Relaxed surfaces of MgLi3BiTe3Cs4 (C2/m)

Miller indices refer to the conventional cell with roughly a = 13.8 Å, b = 13.8 Å, c = 8.6 Å, beta = 90.0°. A slab's termination, or an adsorbate's site, needn't be the most stable one. Unless it was free, the lattice is the bulk crystal's, which may come from another functional.

A (001) slab (4 Bi, 16 Cs, 12 Li, 4 Mg and 12 Te atoms), relaxed in r2SCAN+rVV10:
48
Lattice="9.7886 0 0 0.0002 9.7886 0 0 0 30.44" pbc="T T F"
Cs 1.289 1.288 7.806
Cs 6.067 1.238 7.863
Cs 1.238 6.067 7.863
Cs 6.106 6.106 7.896
Bi 8.584 8.584 9.214
Te 3.685 3.685 9.392
Te 8.55 3.659 9.398
Te 3.659 8.55 9.398
Mg 8.623 1.177 10.882
Li 3.642 1.254 10.899
Li 1.254 3.642 10.899
Li 6.091 3.7 10.898
Li 3.701 6.091 10.898
Li 8.544 6.152 10.885
Li 6.152 8.544 10.885
Mg 1.178 8.623 10.882
Te 6.136 1.247 12.393
Te 1.247 6.135 12.393
Te 6.108 6.108 12.404
Bi 1.219 1.219 12.527
Cs 3.691 3.69 13.914
Cs 8.556 3.72 13.94
Cs 3.72 8.556 13.94
Cs 8.514 8.514 13.956
Cs 6.061 1.225 16.5
Cs 1.267 1.267 16.484
Cs 1.225 6.061 16.5
Cs 6.091 6.09 16.525
Bi 8.562 8.562 17.913
Te 8.534 3.645 18.047
Te 3.673 3.673 18.036
Te 3.646 8.533 18.047
Li 6.08 3.69 19.542
Li 3.69 6.08 19.542
Li 8.527 6.139 19.541
Li 6.139 8.527 19.541
Li 3.629 1.237 19.555
Mg 8.603 1.158 19.558
Li 1.237 3.629 19.555
Mg 1.158 8.603 19.558
Te 6.122 1.231 21.042
Te 1.231 6.122 21.042
Te 6.096 6.096 21.048
Bi 1.197 1.197 21.226
Cs 3.675 3.675 22.544
Cs 8.543 3.714 22.577
Cs 3.714 8.543 22.577
Cs 8.493 8.492 22.634

A (110) slab (4 Bi, 16 Cs, 12 Li, 4 Mg and 12 Te atoms), relaxed in r2SCAN+rVV10:
48
Lattice="8.2693 0 0 0.0093 9.7886 0 0 0 33.6064" pbc="T T F"
Cs 5.729 3.681 7.589
Cs 5.642 8.572 7.654
Te 1.769 3.689 7.955
Te 1.726 8.547 8.051
Li 0.651 6.085 8.24
Li 0.63 1.264 8.31
Te 6.987 6.121 10.303
Bi 6.872 1.234 10.365
Li 0.215 3.653 10.35
Cs 3.141 1.309 10.548
Mg 0.22 8.608 10.482
Cs 3.167 6.051 10.566
Mg 0.09 1.18 12.907
Cs 5.486 3.736 12.939
Li 0.107 6.142 13.037
Cs 5.49 8.492 12.955
Bi 1.648 8.556 13.033
Te 1.514 3.672 13.07
Te 6.861 1.247 15.452
Te 6.849 6.104 15.524
Li 0.028 8.54 15.489
Cs 2.92 1.223 15.629
Li 0.037 3.697 15.572
Cs 2.914 6.11 15.613
Cs 5.374 3.679 17.994
Li 8.251 6.092 18.034
Cs 5.368 8.566 17.977
Li 8.26 1.249 18.118
Te 1.439 3.685 18.082
Te 1.426 8.542 18.155
Te 6.774 6.117 20.537
Bi 6.64 1.233 20.573
Li 8.181 3.647 20.569
Cs 2.797 1.297 20.652
Cs 2.802 6.053 20.667
Mg 8.198 8.609 20.699
Cs 5.121 3.738 23.041
Mg 8.068 1.18 23.124
Cs 5.147 8.48 23.058
Bi 1.415 8.555 23.241
Te 1.301 3.668 23.303
Li 8.073 6.136 23.256
Li 7.658 8.525 25.297
Li 7.636 3.704 25.367
Te 6.562 1.242 25.555
Te 6.518 6.1 25.652
Cs 2.646 1.217 25.953
Cs 2.559 6.108 26.018

A (001) slab (6 Bi, 24 Cs, 18 Li, 6 Mg and 18 Te atoms), relaxed in r2SCAN+rVV10 with the first 24 atoms held:
72
Lattice="9.7886 0 0 0.0002 9.7886 0 0 0 38.7092" pbc="T T F"
Cs 6.065 1.232 16.459
Cs 1.271 1.271 16.465
Cs 1.232 6.065 16.459
Cs 6.09 6.09 16.478
Bi 8.552 8.551 17.787
Te 3.682 3.682 17.915
Te 8.532 3.665 17.927
Te 3.665 8.532 17.927
Li 3.634 1.249 19.349
Li 1.249 3.634 19.349
Mg 8.604 1.169 19.355
Li 6.078 3.695 19.355
Li 3.695 6.078 19.355
Li 8.524 6.139 19.361
Li 6.139 8.524 19.361
Mg 1.169 8.604 19.355
Te 6.108 1.241 20.782
Te 1.241 6.108 20.782
Te 6.091 6.091 20.794
Bi 1.222 1.222 20.922
Cs 3.683 3.683 22.231
Cs 8.541 3.708 22.25
Cs 3.709 8.541 22.25
Cs 8.502 8.502 22.244
Cs 1.285 1.285 7.741
Cs 6.059 1.233 7.802
Cs 1.233 6.059 7.802
Cs 6.1 6.1 7.834
Bi 8.58 8.58 9.154
Te 3.68 3.68 9.327
Te 8.546 3.653 9.333
Te 3.653 8.546 9.333
Mg 8.616 1.176 10.822
Li 3.636 1.252 10.838
Li 1.252 3.636 10.838
Li 6.084 3.695 10.833
Li 3.695 6.084 10.833
Li 8.537 6.145 10.821
Li 6.145 8.537 10.821
Mg 1.177 8.615 10.822
Te 6.131 1.242 12.333
Te 1.242 6.131 12.333
Te 6.1 6.1 12.337
Bi 1.213 1.213 12.474
Cs 3.687 3.687 13.843
Cs 8.549 3.718 13.869
Cs 3.718 8.549 13.869
Cs 8.505 8.505 13.873
Cs 6.055 1.224 24.84
Cs 1.268 1.268 24.836
Cs 1.224 6.055 24.84
Cs 6.086 6.086 24.866
Bi 8.56 8.56 26.235
Te 8.531 3.642 26.376
Te 3.673 3.673 26.372
Te 3.643 8.531 26.376
Li 3.628 1.236 27.889
Mg 8.597 1.158 27.887
Li 1.236 3.628 27.889
Li 6.078 3.689 27.876
Li 3.689 6.078 27.876
Li 8.521 6.137 27.871
Li 6.138 8.521 27.871
Mg 1.158 8.597 27.887
Te 6.12 1.227 29.376
Te 1.228 6.12 29.376
Te 6.093 6.093 29.383
Bi 1.193 1.193 29.555
Cs 3.673 3.673 30.875
Cs 8.54 3.714 30.907
Cs 3.714 8.54 30.907
Cs 8.488 8.488 30.969
